Relaxed structures: Ag2SiSe3

Films of Ag2SiSe3 with (100) faces were cut to different thicknesses. Each has the bulk's composition, and bare surfaces. Indices refer to the conventional cell of the ordered crystal (Cmc21). The in-plane lattice was held at the bulk's, and all atoms relaxed.

The (100) surface of Ag2SiSe3 (Cmc21), 6.0 Å film, relaxed in HSE06:
12
Lattice="6.6577 0 0 0 7.3257 0 0 0 16.8263" pbc="T T F"
Se 0.804 2.058 6.435
Se 4.133 5.268 6.435
Ag 3.2 2.904 6.9
Ag 6.528 4.422 6.9
Se 4.567 1.029 8.413
Si 0.324 1.127 8.413
Si 3.653 6.198 8.413
Se 1.238 6.296 8.413
Ag 3.2 2.904 9.926
Ag 6.528 4.422 9.926
Se 0.804 2.058 10.392
Se 4.133 5.268 10.392

The (100) surface of Ag2SiSe3 (Cmc21), 6.0 Å film, relaxed in PBEsol:
12
Lattice="6.6464 0 0 0 7.182 0 0 0 16.8263" pbc="T T F"
Se 0.83 2.034 6.422
Se 4.153 5.148 6.422
Ag 3.166 2.869 6.967
Ag 6.489 4.313 6.967
Si 0.334 1.113 8.413
Se 4.551 1.062 8.413
Se 1.228 6.12 8.413
Si 3.657 6.069 8.413
Ag 3.166 2.869 9.86
Ag 6.489 4.313 9.86
Se 0.83 2.034 10.405
Se 4.153 5.148 10.405

The (100) surface of Ag2SiSe3 (Cmc21), 6.0 Å film, relaxed in r2SCAN:
12
Lattice="6.6638 0 0 0 7.3253 0 0 0 16.8263" pbc="T T F"
Se 0.837 2.028 6.435
Se 4.169 5.298 6.435
Ag 3.169 2.989 6.948
Ag 6.501 4.336 6.948
Si 0.328 1.096 8.413
Se 4.57 1.063 8.413
Si 3.66 6.229 8.413
Se 1.238 6.263 8.413
Ag 3.169 2.989 9.878
Ag 6.501 4.336 9.878
Se 0.837 2.028 10.391
Se 4.169 5.298 10.391

The (100) surface of Ag2SiSe3 (Cmc21), 12.0 Å film, relaxed in HSE06:
24
Lattice="6.6577 0 0 0 7.3257 0 0 0 22.8371" pbc="T T F"
Se 0.758 2.104 6.372
Se 4.087 5.222 6.372
Ag 3.114 2.924 7.056
Ag 6.443 4.402 7.056
Si 0.281 1.147 8.321
Si 3.61 6.178 8.321
Se 4.538 0.994 8.363
Se 1.209 6.332 8.363
Se 0.796 2.22 10.222
Se 4.125 5.106 10.222
Ag 3.411 2.563 10.269
Ag 0.082 4.763 10.269
Ag 0.082 1.1 12.568
Se 4.125 1.443 12.615
Se 0.796 5.883 12.615
Ag 3.411 6.226 12.568
Si 3.61 2.515 14.516
Se 1.209 2.669 14.474
Se 4.538 4.657 14.474
Si 0.281 4.81 14.516
Ag 6.443 0.739 15.781
Ag 3.114 6.586 15.781
Se 4.087 1.559 16.465
Se 0.758 5.766 16.465

The (100) surface of Ag2SiSe3 (Cmc21), 12.0 Å film, relaxed in PBEsol:
24
Lattice="6.6464 0 0 0 7.182 0 0 0 22.8371" pbc="T T F"
Se 0.783 2.112 6.475
Se 4.106 5.07 6.475
Ag 3.009 2.952 7.356
Ag 6.332 4.23 7.356
Se 4.541 1.002 8.369
Si 0.301 1.15 8.429
Si 3.624 6.032 8.429
Se 1.218 6.18 8.369
Ag 3.41 2.458 10.235
Ag 0.087 4.724 10.235
Se 0.833 2.235 10.337
Se 4.157 4.947 10.337
Se 4.157 1.356 12.5
Se 0.833 5.826 12.5
Ag 0.087 1.133 12.602
Ag 3.41 6.049 12.602
Si 3.624 2.441 14.408
Si 0.301 4.741 14.408
Se 1.218 2.589 14.469
Se 4.541 4.593 14.469
Ag 6.332 0.639 15.481
Ag 3.009 6.543 15.481
Se 4.106 1.479 16.362
Se 0.783 5.703 16.362

The (100) surface of Ag2SiSe3 (Cmc21), 12.0 Å film, relaxed in r2SCAN:
24
Lattice="6.6638 0 0 0 7.3253 0 0 0 22.8371" pbc="T T F"
Se 0.785 2.109 6.426
Se 4.117 5.216 6.426
Ag 3.066 3.007 7.239
Ag 6.398 4.318 7.239
Se 4.547 1.003 8.375
Si 0.289 1.14 8.366
Si 3.62 6.185 8.366
Se 1.215 6.322 8.375
Ag 3.415 2.592 10.235
Ag 0.083 4.734 10.235
Se 0.809 2.21 10.274
Se 4.141 5.115 10.274
Ag 0.083 1.071 12.602
Se 4.141 1.453 12.563
Se 0.809 5.873 12.563
Ag 3.415 6.254 12.602
Si 3.62 2.522 14.472
Se 1.215 2.66 14.462
Se 4.547 4.666 14.462
Si 0.289 4.803 14.472
Ag 6.398 0.656 15.598
Ag 3.066 6.67 15.598
Se 4.117 1.554 16.411
Se 0.785 5.772 16.411

The (100) surface of Ag2SiSe3 (Cmc21), 18.0 Å film, relaxed in HSE06:
36
Lattice="6.6577 0 0 0 7.3257 0 0 0 28.8478" pbc="T T F"
Se 0.745 2.101 6.292
Se 4.073 5.224 6.292
Ag 3.099 2.926 6.972
Ag 6.428 4.399 6.972
Si 0.267 1.147 8.242
Si 3.596 6.179 8.242
Se 4.524 0.995 8.28
Se 1.195 6.331 8.28
Se 0.781 2.213 10.146
Se 4.11 5.112 10.146
Ag 3.393 2.574 10.171
Ag 0.065 4.752 10.171
Ag 0.057 1.09 12.502
Se 4.1 1.455 12.53
Se 0.771 5.87 12.53
Ag 3.386 6.235 12.502
Si 3.581 2.517 14.424
Se 1.181 2.663 14.424
Se 4.51 4.663 14.424
Si 0.252 4.809 14.424
Ag 0.057 1.09 16.346
Se 4.1 1.455 16.318
Se 0.771 5.87 16.318
Ag 3.386 6.235 16.346
Se 0.781 2.213 18.702
Ag 3.393 2.574 18.676
Ag 0.065 4.752 18.676
Se 4.11 5.112 18.702
Se 4.524 0.995 20.568
Si 0.267 1.147 20.606
Si 3.596 6.179 20.606
Se 1.195 6.331 20.568
Ag 3.099 2.926 21.876
Ag 6.428 4.399 21.876
Se 0.745 2.101 22.556
Se 4.073 5.224 22.556

The (100) surface of Ag2SiSe3 (Cmc21), 18.0 Å film, relaxed in PBEsol:
36
Lattice="6.6464 0 0 0 7.182 0 0 0 28.8478" pbc="T T F"
Se 0.771 2.113 6.463
Se 4.095 5.069 6.463
Ag 3.006 2.943 7.342
Ag 6.329 4.239 7.342
Se 4.528 1 8.378
Si 0.29 1.154 8.418
Si 3.613 6.028 8.418
Se 1.205 6.182 8.378
Ag 3.39 2.466 10.23
Ag 0.067 4.716 10.23
Se 0.816 2.232 10.331
Se 4.139 4.95 10.331
Se 4.107 1.365 12.521
Se 0.783 5.817 12.521
Ag 0.024 1.11 12.585
Ag 3.347 6.072 12.585
Si 3.586 2.438 14.424
Se 1.18 2.586 14.424
Se 4.503 4.596 14.424
Si 0.263 4.744 14.424
Ag 0.024 1.11 16.263
Se 4.107 1.365 16.327
Se 0.783 5.817 16.327
Ag 3.347 6.072 16.263
Se 0.816 2.232 18.517
Se 4.139 4.95 18.517
Ag 3.39 2.466 18.618
Ag 0.067 4.716 18.618
Si 0.29 1.154 20.429
Si 3.613 6.028 20.429
Se 4.528 1 20.47
Se 1.205 6.182 20.47
Ag 3.006 2.943 21.506
Ag 6.329 4.239 21.506
Se 0.771 2.113 22.385
Se 4.095 5.069 22.385

The (100) surface of Ag2SiSe3 (Cmc21), 18.0 Å film, relaxed in r2SCAN:
36
Lattice="6.6638 0 0 0 7.3253 0 0 0 28.8478" pbc="T T F"
Se 0.772 2.107 6.381
Se 4.104 5.218 6.381
Ag 3.055 3.006 7.188
Ag 6.387 4.319 7.188
Se 4.535 1.002 8.333
Si 0.277 1.142 8.324
Si 3.609 6.183 8.324
Se 1.203 6.323 8.333
Se 0.795 2.208 10.234
Ag 3.398 2.597 10.181
Ag 0.066 4.728 10.181
Se 4.127 5.118 10.234
Se 4.108 1.457 12.526
Se 0.776 5.868 12.526
Ag 0.044 1.063 12.564
Ag 3.375 6.262 12.564
Si 3.585 2.515 14.424
Se 1.179 2.659 14.424
Se 4.511 4.667 14.424
Si 0.253 4.81 14.424
Ag 0.044 1.063 16.284
Se 4.108 1.457 16.322
Se 0.776 5.868 16.322
Ag 3.375 6.262 16.284
Se 0.795 2.208 18.614
Se 4.127 5.118 18.614
Ag 3.398 2.597 18.667
Ag 0.066 4.728 18.667
Se 4.535 1.002 20.515
Si 0.277 1.142 20.524
Si 3.609 6.183 20.524
Se 1.203 6.323 20.515
Ag 3.055 3.006 21.66
Ag 6.387 4.319 21.66
Se 0.772 2.107 22.467
Se 4.104 5.218 22.467
